Relaxed structures from a DFT study of the reaction PH3(g) + H* → PH2* + H2(g) (exchange with a surface group; the two bonds swap partners) at a surface Ge atom on H-covered Ge(110)

They can include metastable forms and reference structures, such as a clean host or a free molecule. Learned potentials proposed many of the starting structures, and made any amorphous part.

A slab (Ge60H24), relaxed in r2SCAN+rVV10 with the first 24 atoms held:
84
Lattice="12.0007 0 0 0 11.3144 0 0 0 27.5" pbc="T T F"
H 0 0.889 6
H 4 0.889 6
H 8.001 0.889 6
H 2 3.354 6
H 6 3.354 6
H 10.001 3.354 6
H 0 6.546 6
H 4 6.546 6
H 8.001 6.546 6
H 2 9.011 6
H 6 9.011 6
H 10.001 9.011 6
Ge 0 0 7.257
Ge 4 0 7.257
Ge 8.001 0 7.257
Ge 2 4.243 7.257
Ge 6 4.243 7.257
Ge 10.001 4.243 7.257
Ge 0 5.657 7.257
Ge 4 5.657 7.257
Ge 8.001 5.657 7.257
Ge 2 9.9 7.257
Ge 6 9.9 7.257
Ge 10.001 9.9 7.257
Ge 0 1.415 9.236
Ge 4 1.415 9.236
Ge 8.001 1.415 9.236
Ge 2 2.827 9.236
Ge 6 2.827 9.236
Ge 10.001 2.828 9.236
Ge 0 7.073 9.236
Ge 4 7.073 9.236
Ge 8 7.073 9.236
Ge 2 8.484 9.236
Ge 6 8.484 9.236
Ge 10.001 8.484 9.236
Ge 0 0 11.228
Ge 4 0.001 11.228
Ge 8 0 11.227
Ge 2 4.242 11.228
Ge 6 4.242 11.227
Ge 10 4.242 11.227
Ge 0 5.658 11.227
Ge 4 5.658 11.227
Ge 8 5.658 11.227
Ge 2 9.899 11.228
Ge 6 9.899 11.227
Ge 10.001 9.899 11.228
Ge 0 1.415 13.221
Ge 4 1.415 13.221
Ge 8 1.414 13.22
Ge 2 2.828 13.221
Ge 6 2.828 13.22
Ge 10 2.828 13.22
Ge 0 7.071 13.221
Ge 4 7.072 13.221
Ge 8 7.072 13.22
Ge 2 8.485 13.221
Ge 6 8.485 13.22
Ge 10.001 8.485 13.221
Ge 2 4.258 15.193
Ge 6 4.258 15.191
Ge 10 4.257 15.192
Ge 0 5.641 15.192
Ge 4 5.642 15.193
Ge 8.001 5.641 15.191
Ge 2 9.914 15.194
Ge 6 9.915 15.192
Ge 10.001 9.916 15.192
Ge 0 11.299 15.193
Ge 4 11.298 15.192
Ge 8 11.299 15.191
H 0 0.88 16.447
H 4.001 0.879 16.446
H 8 0.88 16.445
H 2 3.362 16.446
H 6 3.363 16.446
H 10.001 3.362 16.446
H -0.001 6.536 16.447
H 4.001 6.537 16.446
H 8 6.536 16.446
H 2 9.018 16.447
H 6.001 9.02 16.447
H 10 9.021 16.447

A slab (Ge60H27P), relaxed in r2SCAN+rVV10 with the first 24 atoms held:
88
Lattice="12.0007 0 0 0 11.3144 0 0 0 27.5" pbc="T T F"
H 0 0.889 6
H 4 0.889 6
H 8.001 0.889 6
H 2 3.354 6
H 6 3.354 6
H 10.001 3.354 6
H 0 6.546 6
H 4 6.546 6
H 8.001 6.546 6
H 2 9.011 6
H 6 9.011 6
H 10.001 9.011 6
Ge 0 0 7.257
Ge 4 0 7.257
Ge 8.001 0 7.257
Ge 2 4.243 7.257
Ge 6 4.243 7.257
Ge 10.001 4.243 7.257
Ge 0 5.657 7.257
Ge 4 5.657 7.257
Ge 8.001 5.657 7.257
Ge 2 9.9 7.257
Ge 6 9.9 7.257
Ge 10.001 9.9 7.257
Ge 0 1.415 9.236
Ge 4 1.416 9.237
Ge 8 1.415 9.237
Ge 2 2.827 9.236
Ge 6 2.827 9.238
Ge 10 2.827 9.236
Ge 0 7.073 9.237
Ge 4 7.073 9.235
Ge 8 7.073 9.235
Ge 2 8.485 9.237
Ge 6 8.485 9.235
Ge 10 8.485 9.237
Ge 0 0.001 11.227
Ge 4.001 0.003 11.23
Ge 7.998 0.003 11.23
Ge 1.999 4.241 11.228
Ge 6 4.241 11.231
Ge 10 4.241 11.228
Ge 0 5.657 11.227
Ge 4 5.656 11.224
Ge 8 5.656 11.224
Ge 2 9.901 11.229
Ge 6 9.9 11.226
Ge 9.999 9.901 11.228
Ge -0.001 1.413 13.221
Ge 4.004 1.417 13.225
Ge 7.996 1.417 13.225
Ge 2 2.826 13.221
Ge 6 2.84 13.236
Ge 10 2.826 13.221
Ge -0.001 7.071 13.221
Ge 3.999 7.07 13.215
Ge 8.001 7.07 13.215
Ge 2 8.484 13.219
Ge 6 8.482 13.215
Ge 10 8.485 13.219
Ge 1.999 4.258 15.19
Ge 5.999 4.275 15.213
Ge 10 4.258 15.191
Ge -0.001 5.64 15.192
Ge 3.993 5.65 15.192
Ge 8.006 5.649 15.192
Ge 2 9.912 15.193
Ge 6.001 9.909 15.188
Ge 10 9.912 15.193
Ge 0 11.296 15.193
Ge 4.001 11.295 15.194
Ge 7.999 11.296 15.193
H 0 0.878 16.447
H 2.001 3.363 16.445
H 9.999 3.363 16.445
H 0 6.536 16.446
H 3.964 6.562 16.431
H 8.03 6.561 16.432
H 2.002 9.015 16.447
H 6.002 9.006 16.438
H 9.998 9.017 16.447
H 4.005 0.872 16.451
H 7.995 0.873 16.45
H 5.999 3.377 16.463
H 4.952 7.906 18.758
P 5.987 6.947 18.903
H 7.006 7.934 18.886
H 5.899 6.955 20.32

A slab (Ge60H27P), relaxed in r2SCAN+rVV10 with the first 24 atoms held:
88
Lattice="12.0007 0 0 0 11.3144 0 0 0 27.5" pbc="T T F"
H 0 0.889 6
H 4 0.889 6
H 8.001 0.889 6
H 2 3.354 6
H 6 3.354 6
H 10.001 3.354 6
H 0 6.546 6
H 4 6.546 6
H 8.001 6.546 6
H 2 9.011 6
H 6 9.011 6
H 10.001 9.011 6
Ge 0 0 7.257
Ge 4 0 7.257
Ge 8.001 0 7.257
Ge 2 4.243 7.257
Ge 6 4.243 7.257
Ge 10.001 4.243 7.257
Ge 0 5.657 7.257
Ge 4 5.657 7.257
Ge 8.001 5.657 7.257
Ge 2 9.9 7.257
Ge 6 9.9 7.257
Ge 10.001 9.9 7.257
Ge 0 1.416 9.236
Ge 4 1.416 9.236
Ge 8.001 1.416 9.236
Ge 2 2.827 9.236
Ge 6 2.827 9.236
Ge 10.001 2.828 9.237
Ge 0 7.073 9.236
Ge 4 7.073 9.235
Ge 8.001 7.074 9.234
Ge 2 8.485 9.236
Ge 6 8.485 9.236
Ge 10.001 8.486 9.236
Ge 0 0.002 11.228
Ge 4 0.003 11.228
Ge 8 0.003 11.229
Ge 1.999 4.242 11.227
Ge 6.001 4.243 11.227
Ge 10 4.242 11.229
Ge 0 5.658 11.228
Ge 4 5.657 11.226
Ge 8.001 5.658 11.224
Ge 2 9.901 11.228
Ge 6 9.902 11.226
Ge 10 9.902 11.227
Ge 0 1.414 13.222
Ge 4.001 1.418 13.221
Ge 7.998 1.415 13.225
Ge 1.999 2.829 13.221
Ge 6 2.834 13.224
Ge 10 2.828 13.224
Ge 0.001 7.074 13.221
Ge 4 7.073 13.216
Ge 8 7.074 13.213
Ge 2 8.488 13.221
Ge 6 8.486 13.218
Ge 10.001 8.486 13.219
Ge 1.999 4.26 15.192
Ge 6 4.268 15.196
Ge 10 4.262 15.193
Ge 0 5.645 15.193
Ge 3.996 5.648 15.19
Ge 8.003 5.649 15.186
Ge 2.002 9.917 15.194
Ge 5.999 9.914 15.191
Ge 10 9.913 15.193
Ge -0.001 11.298 15.194
Ge 4.001 11.302 15.192
Ge 8 11.296 15.196
H 4.004 0.882 16.446
H 11.999 0.88 16.447
H 2.001 3.365 16.445
H 6.004 3.368 16.447
H 0 6.54 16.447
H 3.986 6.552 16.438
H 8.014 6.561 16.428
H 2.009 9.021 16.448
H 5.996 9.014 16.443
H 10 9.016 16.446
H 7.998 0.872 16.453
H 9.992 3.374 16.452
H 5.754 5.645 18.152
H 6.494 7.498 18.633
P 6.721 6.161 19.053
H 5.783 6.255 20.114

A slab (Ge60H25P), relaxed in r2SCAN+rVV10 with the first 24 atoms held:
86
Lattice="12.0007 0 0 0 11.3144 0 0 0 27.5" pbc="T T F"
H 0 0.889 6
H 4 0.889 6
H 8.001 0.889 6
H 2 3.354 6
H 6 3.354 6
H 10.001 3.354 6
H 0 6.546 6
H 4 6.546 6
H 8.001 6.546 6
H 2 9.011 6
H 6 9.011 6
H 10.001 9.011 6
Ge 0 0 7.257
Ge 4 0 7.257
Ge 8.001 0 7.257
Ge 2 4.243 7.257
Ge 6 4.243 7.257
Ge 10.001 4.243 7.257
Ge 0 5.657 7.257
Ge 4 5.657 7.257
Ge 8.001 5.657 7.257
Ge 2 9.9 7.257
Ge 6 9.9 7.257
Ge 10.001 9.9 7.257
Ge 0.001 1.416 9.236
Ge 4 1.414 9.237
Ge 8 1.416 9.235
Ge 2.001 2.828 9.236
Ge 5.999 2.828 9.235
Ge 10.001 2.828 9.236
Ge 0.002 7.073 9.235
Ge 4 7.071 9.242
Ge 7.999 7.074 9.234
Ge 2.001 8.484 9.237
Ge 5.999 8.484 9.236
Ge 10.002 8.481 9.233
Ge 2.001 4.246 11.227
Ge 5.999 4.244 11.226
Ge 9.999 4.251 11.222
Ge 0.001 5.662 11.229
Ge 4.001 5.663 11.244
Ge 7.998 5.662 11.226
Ge 2 9.895 11.231
Ge 6 9.897 11.228
Ge 10.003 9.893 11.224
Ge 0 11.312 11.224
Ge 3.999 11.311 11.226
Ge 8.004 11.307 11.22
Ge 3.999 1.409 13.218
Ge 8.01 1.411 13.206
Ge 11.994 1.421 13.207
Ge 2 2.822 13.209
Ge 6.007 2.811 13.203
Ge 9.999 2.837 13.211
Ge 0 7.073 13.225
Ge 3.999 7.079 13.25
Ge 7.999 7.072 13.223
Ge 1.997 8.493 13.236
Ge 6.001 8.49 13.228
Ge 10 8.486 13.223
Ge 11.99 0.007 15.183
Ge 1.999 4.249 15.18
Ge 6.005 4.231 15.174
Ge 10.001 4.256 15.191
Ge 0.002 5.639 15.194
Ge 4.01 5.622 15.216
Ge 7.996 5.633 15.189
Ge 1.981 9.935 15.201
Ge 6.004 9.933 15.191
Ge 10 9.924 15.19
Ge 3.993 11.302 15.198
Ge 8.004 11.312 15.184
H 4.001 0.893 16.445
H 8.008 0.9 16.433
H 11.981 0.908 16.433
H 6.003 3.348 16.438
H 2.005 3.36 16.44
H 10.001 3.355 16.441
H 7.989 6.526 16.446
H 10.004 9.033 16.447
H 0.008 6.531 16.45
H 6.03 9.049 16.451
H 1.952 9.054 16.459
P 3.948 6.807 17.243
H 5.363 6.852 17.372
H 3.85 5.599 17.99
